Relaxed structures: R-3m CdCN2(11-20) on Pmc21 AlInN2(100) [wurtzite (11-20)]

2 cells of CdCN2(11-20) on 2 of AlInN2(100), with [1-10-1] along [001]; the film is strained by +4.4% and −0.4% in the plane and −1.6% along its normal. The learned potential PET-MAD placed the film on the substrate, for up to three pairs of terminations. DFT then relaxed up to 6 Å on each side of the interface, with the rest of the substrate held and the rest of the film rigid, and the same atoms of each slab alone.

The strained slab of R-3m CdCN2(11-20) alone (22 C, 22 Cd and 44 N atoms), relaxed in r2SCAN+rVV10:
88
Lattice="5.3682 0 0 0 11.5243 0 0 0 30.72" pbc="T T F"
C 1.161 0.035 6.747
C 3.845 5.797 6.747
N 0.161 0.752 6.769
N 4.844 5.079 6.767
N 2.845 6.514 6.769
N 2.16 10.841 6.767
Cd 5.186 2.915 6.886
Cd 2.502 8.677 6.886
Cd 3.843 0.034 8.328
Cd 1.159 5.796 8.327
N 3.604 2.382 8.473
C 2.501 2.915 8.473
N 1.398 3.449 8.475
N 0.92 8.144 8.473
C 5.185 8.677 8.473
N 4.082 9.211 8.475
C 1.157 0.034 10.16
N 0.015 0.494 10.152
Cd 5.183 2.914 10.187
N 4.982 5.335 10.152
C 3.841 5.796 10.159
N 2.699 6.256 10.152
Cd 2.498 8.676 10.187
N 2.298 11.097 10.152
Cd 3.84 0.033 11.882
N 3.659 2.503 11.885
C 2.499 2.915 11.881
N 1.339 3.326 11.879
Cd 1.156 5.795 11.882
N 0.975 8.266 11.885
C 5.183 8.677 11.881
N 4.023 9.088 11.879
C 1.157 0.034 13.62
N 5.365 0.445 13.618
Cd 5.182 2.914 13.62
N 5.001 5.385 13.623
C 3.841 5.796 13.62
N 2.681 6.207 13.618
Cd 2.498 8.676 13.62
N 2.317 11.147 13.623
Cd 3.84 0.033 15.359
N 3.659 2.503 15.362
C 2.499 2.915 15.359
N 1.339 3.326 15.357
Cd 1.156 5.795 15.359
N 0.975 8.266 15.362
C 5.183 8.677 15.359
N 4.023 9.088 15.357
C 1.157 0.034 17.098
N 5.365 0.445 17.095
Cd 5.182 2.914 17.098
N 5.001 5.385 17.101
C 3.841 5.796 17.098
N 2.681 6.207 17.095
Cd 2.498 8.676 17.098
N 2.317 11.147 17.101
Cd 3.84 0.033 18.837
N 3.659 2.503 18.84
C 2.499 2.915 18.837
N 1.339 3.326 18.834
Cd 1.156 5.795 18.837
N 0.975 8.266 18.84
C 5.183 8.677 18.837
N 4.023 9.088 18.834
Cd 5.186 2.911 20.523
Cd 2.502 8.674 20.523
C 1.161 0.032 20.561
N 0.026 0.51 20.561
N 4.978 5.316 20.576
C 3.845 5.794 20.561
N 2.71 6.272 20.561
N 2.294 11.078 20.576
N 3.59 2.334 22.235
C 2.51 2.91 22.235
N 1.429 3.486 22.215
N 0.906 8.097 22.235
C 5.194 8.672 22.235
N 4.113 9.248 22.215
Cd 3.855 0.029 22.43
Cd 1.171 5.791 22.43
Cd 5.199 2.91 23.781
Cd 2.515 8.672 23.781
C 1.179 0.028 23.994
N 0.178 0.744 23.972
N 4.864 5.073 23.996
C 3.863 5.79 23.994
N 2.862 6.506 23.972
N 2.179 10.835 23.996

The interface (24 Al, 22 C, 22 Cd, 24 In and 92 N atoms), relaxed in r2SCAN+rVV10:
184
Lattice="5.3682 0 0 0 11.5243 0 0 0 50.4" pbc="T T F"
N 1.823 2.096 6.568
N 4.508 3.668 6.567
N 1.823 7.858 6.568
N 4.508 9.431 6.567
Al 0.074 2.176 6.882
Al 2.759 3.588 6.882
Al 0.074 7.938 6.882
Al 2.759 9.351 6.882
In 2.658 0.975 8.152
In 5.342 4.79 8.153
In 2.658 6.738 8.152
In 5.342 10.552 8.153
N 4.833 1.093 8.274
N 2.15 4.671 8.275
N 4.833 6.856 8.274
N 2.15 10.434 8.275
Al 0.015 1.969 9.911
N 1.902 2.084 9.863
N 4.587 3.679 9.862
Al 2.7 3.794 9.911
Al 0.015 7.731 9.911
N 1.902 7.846 9.863
N 4.587 9.441 9.862
Al 2.7 9.556 9.911
In 2.688 1.014 11.524
N 4.87 1.093 11.524
In 0.004 4.748 11.524
N 2.185 4.669 11.524
In 2.688 6.776 11.524
N 4.87 6.855 11.524
N 2.185 10.431 11.524
In 0.004 10.511 11.524
Al 0.011 1.957 13.168
N 1.888 2.109 13.168
N 4.572 3.653 13.168
Al 2.695 3.805 13.168
Al 0.011 7.719 13.168
N 1.888 7.871 13.168
N 4.572 9.415 13.168
Al 2.695 9.568 13.168
In 2.688 1.014 14.812
N 4.87 1.093 14.812
In 0.004 4.748 14.812
N 2.185 4.669 14.812
In 2.688 6.776 14.812
N 4.87 6.855 14.812
N 2.185 10.431 14.812
In 0.004 10.511 14.812
Al 0.011 1.957 16.456
N 1.888 2.109 16.456
N 4.572 3.653 16.456
Al 2.695 3.805 16.456
Al 0.011 7.719 16.456
N 1.888 7.871 16.456
N 4.572 9.415 16.456
Al 2.695 9.568 16.456
In 2.688 1.014 18.1
N 4.87 1.093 18.1
In 0.004 4.748 18.1
N 2.185 4.669 18.1
In 2.688 6.776 18.1
N 4.87 6.855 18.1
N 2.185 10.431 18.1
In 0.004 10.511 18.1
Al 0.011 1.957 19.744
N 1.888 2.109 19.744
N 4.572 3.653 19.744
Al 2.695 3.805 19.744
Al 0.011 7.719 19.744
N 1.888 7.871 19.744
N 4.572 9.415 19.744
Al 2.695 9.568 19.744
N 4.852 6.774 21.306
N 2.171 10.513 21.301
In 2.674 1.087 21.443
N 4.869 1.127 21.43
N 2.183 4.637 21.431
In 5.353 4.675 21.449
In 2.677 6.742 21.364
In 5.367 10.546 21.354
Al 5.34 7.64 22.926
N 1.822 7.956 22.919
N 4.516 9.329 22.908
Al 2.669 9.639 22.912
Al 0.009 1.909 23.137
Al 2.689 3.866 23.145
N 1.877 2.163 23.165
N 4.561 3.607 23.177
N 4.811 6.826 24.512
In 0.085 10.238 24.516
N 2.162 10.464 24.488
N 4.835 0.813 24.637
In 2.742 7.073 24.558
In 2.67 0.936 24.707
In 5.362 4.824 24.74
N 2.141 4.94 24.658
N 2.699 2.343 26.599
C 3.795 2.904 26.602
N 4.894 3.459 26.588
N 2.104 7.894 26.616
C 1.079 8.573 26.628
N 0.068 9.275 26.636
Cd 5.122 0.442 26.742
Cd 2.562 5.314 26.755
Cd 3.765 8.631 28.057
N 3.538 11.117 28.228
C 2.389 0.009 28.287
Cd 1.109 2.887 28.256
C 5.195 5.736 28.314
N 4.04 6.151 28.254
N 1.239 0.44 28.373
N 0.974 5.31 28.39
N 4.928 2.402 29.972
C 3.79 2.873 29.98
N 2.654 3.343 29.983
Cd 2.476 5.836 30.027
N 2.269 8.243 29.952
C 1.103 8.645 29.964
N 5.307 9.045 29.965
Cd 5.099 11.443 30.021
N 1.286 0.408 31.714
Cd 1.103 2.877 31.716
N 0.922 5.348 31.719
C 5.13 5.759 31.716
N 3.97 6.17 31.714
Cd 3.788 8.639 31.716
N 3.606 11.11 31.719
C 2.446 11.521 31.716
N 4.948 2.467 33.458
C 3.788 2.878 33.455
N 2.628 3.289 33.453
Cd 2.446 5.758 33.455
N 2.264 8.229 33.458
C 1.104 8.64 33.455
N 5.312 9.051 33.453
Cd 5.13 11.52 33.455
N 1.286 0.408 35.191
Cd 1.103 2.877 35.194
N 0.922 5.348 35.197
C 5.13 5.759 35.194
N 3.97 6.17 35.191
Cd 3.788 8.639 35.194
N 3.606 11.11 35.197
C 2.446 11.521 35.194
N 4.948 2.467 36.936
C 3.788 2.878 36.933
N 2.628 3.289 36.93
Cd 2.446 5.758 36.933
N 2.264 8.229 36.936
C 1.104 8.64 36.933
N 5.312 9.051 36.93
Cd 5.13 11.52 36.933
N 1.286 0.408 38.669
Cd 1.103 2.877 38.672
N 0.922 5.348 38.675
C 5.13 5.759 38.672
N 3.97 6.17 38.669
Cd 3.788 8.639 38.672
N 3.606 11.11 38.675
C 2.446 11.521 38.672
N 4.926 2.398 40.41
C 3.793 2.876 40.395
N 2.658 3.354 40.396
Cd 2.45 5.756 40.358
N 2.242 8.16 40.41
C 1.109 8.639 40.395
N 5.342 9.116 40.396
Cd 5.134 11.518 40.358
N 1.376 0.568 42.05
N 4.06 6.33 42.05
N 0.853 5.179 42.069
C 5.141 5.754 42.07
N 3.537 10.941 42.069
C 2.457 11.516 42.07
Cd 1.118 2.873 42.265
Cd 3.802 8.635 42.265
Cd 2.462 5.755 43.615
Cd 5.146 11.517 43.615
N 4.811 2.155 43.83
C 3.81 2.873 43.828
N 2.81 3.589 43.807
N 2.127 7.918 43.83
C 1.126 8.635 43.828
N 0.126 9.351 43.807
